Relaxed surfaces of CsBaVO4 (P212121)

Miller indices refer to the conventional cell with roughly a = 6.0 Å, b = 8.1 Å, c = 10.5 Å. A slab's termination, or an adsorbate's site, needn't be the most stable one. Unless it was free, the lattice is the bulk crystal's, which may come from another functional.

A (011) slab (8 Ba, 8 Cs, 32 O and 8 V atoms), relaxed in r2SCAN with the first 22 atoms held:
56
Lattice="6.0626 0 0 0 13.2735 0 0 0 28.6999" pbc="T T F"
V 2.963 7.96 12.019
O 1.593 8.997 11.978
Ba 3.112 4.539 12.394
Ba 5.982 11.174 12.392
O 3.057 1.563 12.621
Cs 0.042 1.947 12.865
V 3.1 13.185 13.104
O 3.006 7.068 13.49
Cs 6.02 7.206 13.925
O 1.631 12.77 13.906
O 4.469 12.879 14.096
O 1.438 4.38 14.604
O 4.662 4.488 14.794
Cs 2.989 10.053 14.775
O 6.037 10.19 15.21
V 0.068 4.073 15.596
Cs 3.074 2.038 15.835
O 0.026 2.422 16.079
Ba 2.951 6.084 16.308
Ba 0.08 12.72 16.306
O 4.625 8.261 16.722
V 5.994 9.298 16.681
Cs 2.935 5.003 8.241
O 1.416 12.791 8.329
O 4.647 12.917 8.643
O 6.009 5.528 8.865
Cs 3.089 10.515 9.069
V 0.073 12.41 9.279
O 0.018 10.687 9.656
Ba 2.879 1.079 9.922
Ba 0.058 7.871 10.149
O 4.556 3.484 10.214
V 5.958 4.474 10.225
O 1.371 3.6 10.378
O 2.778 6.898 10.692
O 0.373 13.206 10.776
O 5.77 5.54 11.556
O 3.308 12.24 11.71
O 4.426 8.847 11.868
O 1.394 8.411 16.832
O 0.277 5.019 16.99
O 2.739 11.718 17.144
O 3.404 4.052 17.924
O 5.809 10.361 18.007
O 4.402 0.385 18.322
O 1.525 0.501 18.486
V 2.926 12.784 18.475
Ba 3.089 9.387 18.551
Ba 5.911 2.906 18.778
O 3.049 6.572 19.044
V 3.105 4.849 19.421
Cs 0.058 6.743 19.631
O 2.977 11.731 19.835
O 1.616 4.341 20.057
O 4.447 4.468 20.371
Cs 5.966 12.256 20.459

A (001) slab (4 Ba, 4 Cs, 16 O and 4 V atoms), relaxed in r2SCAN:
28
Lattice="6.0626 0 0 0 8.0902 0 0 0 25.7428" pbc="T T F"
Ba 0.147 2.256 8.498
O 4.492 4.095 8.6
O 1.678 4.313 8.567
Cs 3.022 7.146 9.205
V 3.035 3.714 9.39
O 2.814 2.014 9.501
O 6.048 7.938 9.494
O 3.058 4.359 10.995
V 6.026 0.283 11.147
O 5.947 1.992 11.142
Cs 0.001 4.984 11.08
O 1.407 7.843 11.915
O 4.609 7.764 11.907
Ba 3.051 1.975 12.335
Ba 3.011 6.021 13.407
O 1.454 3.719 13.836
O 4.656 3.798 13.828
V 0.037 4.328 14.596
O 0.115 6.037 14.6
O 3.005 0.314 14.748
Cs 6.062 0.939 14.663
O 0.014 3.893 16.249
O 3.249 6.059 16.242
V 3.027 7.759 16.353
Cs 3.041 3.101 16.538
O 1.57 0.05 17.143
O 4.384 0.268 17.176
Ba 5.915 6.302 17.245

A (120) slab (16 Ba, 16 Cs, 64 O and 16 V atoms), relaxed in r2SCAN with the first 48 atoms held:
112
Lattice="10.523 0 0 0 14.5764 0 0 0 30.3627" pbc="T T F"
O 9.767 1.663 12.595
Ba 3.211 9.173 12.614
Ba 2.051 2.018 12.703
V 0.89 5.41 12.814
O 6.018 9.408 12.9
V 4.371 12.812 12.889
O 3.524 14.284 13.151
O 1.708 6.844 13.311
Cs 0.869 12.395 13.315
Cs 4.392 5.177 13.361
Cs 9.654 8.536 13.636
Cs 6.131 1.318 13.683
O 6.969 6.87 13.687
O 8.785 14.006 13.847
V 9.633 0.902 14.108
O 0.756 4.305 14.098
V 6.152 8.304 14.184
Ba 7.312 11.695 14.295
Ba 8.472 4.541 14.384
O 4.505 12.05 14.402
O 0.713 0.592 14.65
O 4.548 7.923 14.678
O 1.738 9.646 14.92
O 3.554 2.269 15.121
O 8.815 1.911 15.242
O 6.999 9.11 15.443
O 5.975 3.588 15.713
O 9.81 10.834 15.684
O 9.767 6.706 15.96
Ba 3.211 14.216 15.979
Ba 2.051 7.061 16.068
V 0.89 10.453 16.179
V 4.371 3.278 16.254
O 6.018 14.452 16.265
O 3.524 4.75 16.516
Cs 0.869 2.862 16.679
Cs 4.392 10.22 16.726
O 1.708 11.887 16.675
Cs 6.131 6.361 17.048
Cs 9.654 13.579 17.001
O 6.969 11.913 17.052
O 8.785 4.473 17.212
V 9.633 5.945 17.473
O 0.756 9.348 17.463
V 6.152 13.347 17.549
Ba 7.312 2.162 17.66
Ba 8.472 9.584 17.749
O 4.505 2.517 17.767
O 2.109 13.996 8.495
O 3.206 6.666 8.604
O 10.116 0.728 9.034
O 5.716 8.015 9.028
V 1.182 0.42 9.518
V 4.133 7.756 9.543
O 9.721 11.509 9.523
Ba 3.418 4.295 9.566
O 6.132 4.352 9.628
Ba 1.89 11.665 9.631
Cs 0.591 7.477 9.728
O 3.293 9.25 9.824
Cs 4.684 0.218 9.851
O 2.015 1.901 9.914
Cs 9.679 3.418 10.017
Cs 6.127 10.749 10.098
O 7.124 1.799 10.526
O 8.662 9.029 10.535
V 6.297 3.245 10.915
V 9.525 10.478 10.855
O 0.974 14.048 10.949
Ba 7.051 6.785 10.986
Ba 8.791 14.118 11.026
O 4.354 7.012 11.093
O 0.616 10.076 11.342
O 4.672 2.854 11.37
O 1.752 4.608 11.545
O 3.532 11.805 11.75
O 8.765 11.426 12.068
O 7.063 4.122 12.169
O 9.836 5.796 12.263
O 5.948 13.116 12.288
O 0.687 5.641 18.075
O 4.575 12.96 18.1
O 1.802 0.058 18.194
O 3.503 7.33 18.295
O 8.793 6.952 18.612
O 7.013 14.148 18.818
O 9.933 1.326 18.993
O 5.878 8.68 19.02
Ba 3.53 4.638 19.337
O 9.616 11.744 19.27
V 1.036 0.935 19.448
O 6.235 4.708 19.414
Ba 1.789 11.972 19.377
V 4.263 8.278 19.508
O 1.863 2.381 19.836
O 3.4 9.728 19.827
Cs 4.417 0.763 20.345
Cs 0.866 8.008 20.265
O 7.276 2.28 20.449
Cs 9.945 3.962 20.512
O 8.555 9.506 20.539
Cs 5.852 11.28 20.635
Ba 7.151 7.092 20.731
O 0.87 14.405 20.734
V 6.443 3.76 20.845
O 4.46 7.248 20.839
V 9.395 11 20.82
Ba 8.679 14.461 20.797
O 4.854 3.452 21.328
O 0.455 10.742 21.335
O 8.468 12.091 21.759
O 7.371 4.761 21.868

A (010) slab (8 Ba, 8 Cs, 32 O and 8 V atoms), relaxed in r2SCAN:
56
Lattice="6.0626 0 0 0 10.523 0 0 0 34.196" pbc="T T F"
Cs 3.081 4.789 7.872
O 6.047 4.464 8.907
O 1.407 6.912 8.89
O 4.619 6.873 9.157
V 0.037 6.1 9.465
Ba 2.882 7.232 11.048
O 3.204 4.245 11.189
O 0.288 5.91 11.171
Ba 6.006 3.365 11.275
Cs 2.965 0.825 12.101
O 6.017 0.77 12.571
O 4.573 8.845 12.641
O 1.39 8.868 12.848
V 3.068 4.308 12.888
V 5.97 9.677 13.181
O 1.619 3.517 13.374
O 3.046 5.938 13.421
O 4.468 3.528 13.506
Cs 0.016 6.213 13.975
O 5.782 9.801 14.875
Ba 3.105 8.511 15.025
O 2.8 0.78 15.126
Ba 0.056 2.017 15.1
Cs 3.068 4.401 16.334
V 2.968 0.901 16.816
O 0.026 4.554 16.78
O 1.443 6.997 16.78
O 4.672 6.979 16.945
O 4.422 1.717 17.251
O 1.588 1.735 17.416
V 0.063 6.163 17.38
O 3.006 9.815 17.416
Cs 6.026 9.663 17.863
O 0.231 6.041 19.07
Ba 2.975 7.279 19.096
Ba 5.989 3.25 19.171
O 3.311 4.54 19.321
Cs 3.015 0.951 20.221
O 4.626 8.79 20.69
O 6.048 0.677 20.775
O 1.413 8.778 20.822
V 3.123 4.416 21.015
O 1.641 3.607 21.348
V 6.026 9.569 21.308
O 4.521 3.584 21.555
O 3.077 6.032 21.625
Cs 0.067 6.086 22.095
Ba 3.088 8.626 22.921
O 2.743 0.649 23.025
O 5.89 9.506 23.007
Ba 0.15 1.971 23.148
V 2.995 0.838 24.731
O 4.475 1.612 25.039
O 1.624 1.65 25.307
O 3.047 9.725 25.289
Cs 6.013 10.051 26.324

A (111) slab (12 Ba, 12 Cs, 48 O and 12 V atoms), relaxed in r2SCAN with the first 32 atoms held:
84
Lattice="10.1097 0 0 3.6356 11.5875 0 0 0 29.7605" pbc="T T F"
O 4.087 2.736 12.416
Cs 7.214 1.696 12.596
Ba 13.196 9.96 12.832
Cs 7.103 11.294 12.759
O 10.431 10.243 13.035
O 9.049 4.305 13.276
O 6.526 5.38 13.291
Cs 10.391 7.107 13.425
O 9.434 0.775 14.323
V 7.748 4.767 14.3
O 2.542 4.952 14.32
O 3.408 7.646 14.333
O 1.98 1.683 14.628
Ba 6.227 7.837 14.665
V 9.857 10.398 14.653
O 4.953 10.533 14.782
O 5.748 0.437 14.955
O 8.556 9.32 14.967
V 0.793 0.544 15.145
Ba 4.408 3.097 15.15
O 7.173 3.436 15.233
O 8.221 6.052 15.342
V 3.066 6.267 15.3
O 11.078 10.028 15.775
O 4.535 5.792 16.009
Cs 10.501 3.908 16.212
O 11.989 6.613 16.501
O 0.452 0.704 16.822
Ba 7.742 1.082 16.751
Cs 7.214 11.252 17.002
Ba 9.561 7.928 17.237
Cs 3.468 9.263 17.165
Cs 11.041 3.839 8.132
O 0.282 0.674 8.525
O 2.043 6.508 8.622
Cs 3.798 8.773 8.782
Ba 2.781 0.375 9.047
O 9.617 7.393 9.396
O 3.084 2.837 9.862
V 11.124 6.829 9.918
O 6.206 7.034 10.027
O 7.086 9.734 9.967
V 9.776 0.865 10.112
O 4.948 0.926 10.427
O 9.359 2.496 10.425
O 5.804 3.641 10.416
Ba 9.799 9.868 10.505
O 12.201 11.307 10.522
V 4.541 2.582 10.76
Ba 8.001 5.229 10.84
O 10.834 5.383 10.845
O 11.813 8.113 10.876
V 6.635 8.37 10.959
O 1.043 0.549 11.118
Cs 3.982 5.912 11.642
O 7.971 7.958 11.925
O 5.32 8.758 12.001
Ba 1.266 3.12 12.281
O 6.753 8.287 17.421
O 2.942 3.213 17.614
O 5.487 2.21 17.756
Cs 6.768 5.122 18.002
V 4.129 2.655 18.71
O 9.547 10.378 18.658
O 9.044 2.897 18.755
O 9.968 5.652 18.79
Ba 2.704 5.758 18.933
V 6.157 8.425 19.041
O 12.156 11.306 19.14
Ba 0.854 1.078 19.316
O 4.865 7.358 19.256
O 11.444 8.513 19.272
O 5.713 10.085 19.325
O 3.547 1.298 19.647
V 10.978 10.13 19.591
O 4.556 3.951 19.693
V 9.725 4.193 19.701
O 7.481 8.185 20.105
O 1.156 3.663 20.186
Ba 7.9 10.673 20.699
Cs 6.955 2.211 20.835
O 8.725 4.47 21.025
O 10.411 10.331 21.195
Cs 9.747 7.166 21.556
